Relaxed crystal structures

LiLa3Mn2O9 (P-3c1), relaxed in r2SCAN+U:
{"group": "P-3c1", "cell": {"a": 5.466, "c": 13.221}, "sites": [["Li", "2b", 0, 0, 0], ["Mn", "4d", "1/3", "2/3", 0.1651], ["La", "2a", 0, 0, 0.25], ["La", "4d", "1/3", "2/3", 0.9216], ["O", "6f", 0.5544, 0, 0.25], ["O", "12g", 0.8745, 0.65, 0.9125]]}

K4LiMnFe4O10 (I-42d), relaxed in r2SCAN+U:
{"group": "I-42d", "cell": {"a": 5.527, "c": 37.974}, "sites": [["Mn", "4a", 0, 0, 0], ["Li", "4b", 0, 0, 0.5], ["Fe", "8c", 0, 0, 0.2072], ["Fe", "8c", 0, 0, 0.4027], ["K", "8c", 0, 0, 0.2973], ["K", "8c", 0, 0, 0.1026], ["O", "16e", 0.1727, 0.2757, 0.0146], ["O", "16e", 0.2391, 0.6309, 0.0722], ["O", "8d", 0.3774, 0.25, 0.125]]}

NaLiMn2O6 (C2/c), relaxed in r2SCAN+U:
{"group": "C2/c", "cell": {"a": 9.841, "b": 9.545, "c": 5.248, "beta": 103.82}, "sites": [["Na", "4e", 0, 0.2818, 0.25], ["Li", "4e", 0, 0.9245, 0.25], ["Mn", "8f", 0.2898, 0.0894, 0.2002], ["O", "8f", 0.1173, 0.0844, 0.1276], ["O", "8f", 0.3558, 0.2366, 0.3202], ["O", "8f", 0.3541, 0.0483, -0.0812]]}

LiCa4MnRu2O12 (P21/c), relaxed in r2SCAN+U:
{"group": "P2_1/c", "cell": {"a": 10.632, "b": 5.487, "c": 9.233, "beta": 125.11}, "sites": [["Li", "2a", 0, 0, 0], ["Mn", "2b", 0.5, 0, 0], ["Ru", "4e", 0.2509, -0.0048, 0.5022], ["Ca", "4e", 0.362, 0.0558, 0.247], ["Ca", "4e", 0.876, 0.0549, 0.2542], ["O", "4e", 0.1321, 0.3065, 0.0435], ["O", "4e", 0.6176, 0.2882, 0.0438], ["O", "4e", 0.3336, 0.3017, 0.4564], ["O", "4e", 0.8211, 0.2838, 0.4561], ["O", "4e", 0.4254, 0.4764, 0.2569], ["O", "4e", 0.9033, 0.4834, 0.2394]]}

LiCa4MnOs2O12 (P21/c), relaxed in r2SCAN+U:
{"group": "P2_1/c", "cell": {"a": 10.658, "b": 5.526, "c": 9.435, "beta": 125.5}, "sites": [["Li", "2a", 0, 0, 0], ["Mn", "2b", 0.5, 0, 0], ["Os", "4e", 0.2531, -0.0067, 0.4987], ["Ca", "4e", 0.3512, 0.0609, 0.2422], ["Ca", "4e", 0.88, 0.0539, 0.2622], ["O", "4e", 0.1284, 0.3103, 0.038], ["O", "4e", 0.6235, 0.2844, 0.0549], ["O", "4e", 0.3277, 0.3005, 0.445], ["O", "4e", 0.8204, 0.2776, 0.459], ["O", "4e", 0.4255, 0.4592, 0.2313], ["O", "4e", 0.9003, 0.4926, 0.2419]]}

LiMnSi2O6 (P21/c), relaxed in r2SCAN+U:
{"group": "P2_1/c", "cell": {"a": 9.468, "b": 8.476, "c": 5.383, "beta": 107.82}, "sites": [["Li", "4e", 0.2485, 0.0093, 0.2418], ["Mn", "4e", 0.2498, 0.6583, 0.2385], ["Si", "4e", 0.0518, 0.3376, 0.2835], ["Si", "4e", 0.5506, 0.8385, 0.2653], ["O", "4e", 0.871, 0.332, 0.1845], ["O", "4e", 0.3695, 0.834, 0.1631], ["O", "4e", 0.1183, 0.5124, 0.3116], ["O", "4e", 0.6227, 0.0097, 0.3454], ["O", "4e", 0.1126, 0.2666, 0.5812], ["O", "4e", 0.6086, 0.7332, 0.5322]]}

Li11Mn2Rh7O20 (P-1), relaxed in r2SCAN+U:
{"group": "P-1", "cell": {"a": 13.013, "b": 5.942, "c": 5.039, "alpha": 90.26, "beta": 109.97, "gamma": 96.01}, "sites": [["Li", "1a", 0, 0, 0], ["Rh", "1c", 0, 0.5, 0], ["Mn", "2i", 0.1946, 0.2978, -0.0009], ["Rh", "2i", 0.3976, 0.6, 0.0004], ["Rh", "2i", 0.6026, 0.8978, -0.0009], ["Rh", "2i", 0.8039, 0.1954, -0.0003], ["Li", "2i", -0.0061, 0.2307, 0.5082], ["Li", "2i", 0.1872, 0.0467, 0.4841], ["Li", "2i", 0.1928, 0.5533, 0.4873], ["Li", "2i", 0.3985, 0.3529, 0.505], ["Li", "2i", 0.3978, 0.8476, 0.5038], ["O", "2i", 0.8912, 0.9529, 0.2339], ["O", "2i", 0.1079, 0.2848, 0.227], ["O", "2i", 0.292, 0.5629, 0.2259], ["O", "2i", 0.4997, 0.8764, 0.23], ["O", "2i", 0.699, 0.172, 0.2318], ["O", "2i", 0.8943, 0.484, 0.2247], ["O", "2i", 0.099, 0.7707, 0.2403], ["O", "2i", 0.2905, 0.0886, 0.2258], ["O", "2i", 0.4993, 0.3746, 0.2343], ["O", "2i", 0.7043, 0.6719, 0.223]]}

Li11Mn2Rh4Ir3O20 (P-1), relaxed in r2SCAN+U:
{"group": "P-1", "cell": {"a": 13.157, "b": 6.027, "c": 5.042, "alpha": 90.62, "beta": 109.79, "gamma": 95.74}, "sites": [["Li", "1a", 0, 0, 0], ["Ir", "1c", 0, 0.5, 0], ["Mn", "2i", 0.1984, 0.3001, -0.0035], ["Rh", "2i", 0.3986, 0.6002, 0.0016], ["Rh", "2i", 0.5995, 0.8977, -0.0058], ["Ir", "2i", 0.8021, 0.1886, -0.002], ["Li", "2i", -0.0071, 0.2238, 0.5012], ["Li", "2i", 0.1954, 0.0612, 0.4919], ["Li", "2i", 0.1959, 0.5525, 0.4922], ["Li", "2i", 0.3998, 0.3424, 0.5077], ["Li", "2i", 0.3982, 0.8529, 0.5022], ["O", "2i", 0.8905, 0.956, 0.2378], ["O", "2i", 0.1057, 0.2928, 0.2233], ["O", "2i", 0.291, 0.5734, 0.2231], ["O", "2i", 0.4978, 0.8732, 0.2287], ["O", "2i", 0.6969, 0.1692, 0.2239], ["O", "2i", 0.9039, 0.4429, 0.2388], ["O", "2i", 0.0958, 0.7659, 0.2257], ["O", "2i", 0.3038, 0.0663, 0.2503], ["O", "2i", 0.4985, 0.3763, 0.2302], ["O", "2i", 0.7015, 0.674, 0.2247]]}

Li8Mn2Pt3RuO16 (P1), relaxed in r2SCAN+U:
{"group": "P1", "cell": {"a": 5.862, "b": 5.965, "c": 10.186, "alpha": 91.22, "beta": 103.99, "gamma": 118.89}, "sites": [["Li", "1a", 0, 0, 0], ["Li", "1a", 0.0174, 0.5191, 0.5139], ["Li", "1a", 0.0963, 0.2942, 0.2799], ["Li", "1a", 0.3691, 0.9239, 0.8196], ["Li", "1a", 0.506, 0.6957, 0.27], ["Li", "1a", 0.5407, 0.3383, 0.7544], ["Li", "1a", 0.5633, 0.5395, 0.5415], ["Li", "1a", 0.5885, 0.0755, 0.1833], ["Mn", "1a", 0.0027, 0.5086, 0.0063], ["Mn", "1a", 0.0123, 0.0101, 0.5094], ["Pt", "1a", 0.0026, 0.7511, 0.2606], ["Pt", "1a", 0.5021, 0.5066, 0.0104], ["Pt", "1a", 0.5128, 0.0112, 0.5035], ["Ru", "1a", 0.0082, 0.2631, 0.7553], ["O", "1a", 0.213, 0.8346, 0.1226], ["O", "1a", 0.2183, 0.3843, 0.1161], ["O", "1a", 0.2242, 0.3484, 0.6224], ["O", "1a", 0.2387, 0.0966, 0.3875], ["O", "1a", 0.2417, 0.6001, 0.8926], ["O", "1a", 0.2499, 0.9095, 0.6173], ["O", "1a", 0.2632, 0.6537, 0.3807], ["O", "1a", 0.2654, 0.1735, 0.8767], ["O", "1a", 0.7432, 0.8489, 0.1435], ["O", "1a", 0.7507, 0.3547, 0.6262], ["O", "1a", 0.7697, 0.4124, 0.1275], ["O", "1a", 0.774, 0.922, 0.6216], ["O", "1a", 0.7776, 0.6241, 0.905], ["O", "1a", 0.7862, 0.1186, 0.3909], ["O", "1a", 0.7892, 0.1797, 0.8813], ["O", "1a", 0.7957, 0.6733, 0.4039]]}

Li11Co7Mn2O20 (P-1), relaxed in r2SCAN+U:
{"group": "P-1", "cell": {"a": 12.27, "b": 5.626, "c": 4.962, "alpha": 90.15, "beta": 108.91, "gamma": 96.45}, "sites": [["Li", "1a", 0, 0, 0], ["Co", "1c", 0, 0.5, 0], ["Mn", "2i", 0.1969, 0.2963, -0.002], ["Co", "2i", 0.4006, 0.601, -0.0002], ["Co", "2i", 0.5997, 0.9001, 0.0005], ["Co", "2i", 0.8008, 0.1993, 0.0009], ["Li", "2i", -0.004, 0.2375, 0.5016], ["Li", "2i", 0.1914, 0.0394, 0.483], ["Li", "2i", 0.1963, 0.556, 0.4893], ["Li", "2i", 0.4012, 0.3514, 0.505], ["Li", "2i", 0.3992, 0.8486, 0.5034], ["O", "2i", 0.8884, 0.9678, 0.2307], ["O", "2i", 0.1037, 0.2872, 0.2252], ["O", "2i", 0.297, 0.5732, 0.218], ["O", "2i", 0.496, 0.875, 0.2184], ["O", "2i", 0.6937, 0.1737, 0.2177], ["O", "2i", 0.8955, 0.4753, 0.221], ["O", "2i", 0.1008, 0.7643, 0.2249], ["O", "2i", 0.2956, 0.0759, 0.219], ["O", "2i", 0.4957, 0.3738, 0.2194], ["O", "2i", 0.6945, 0.6719, 0.2186]]}
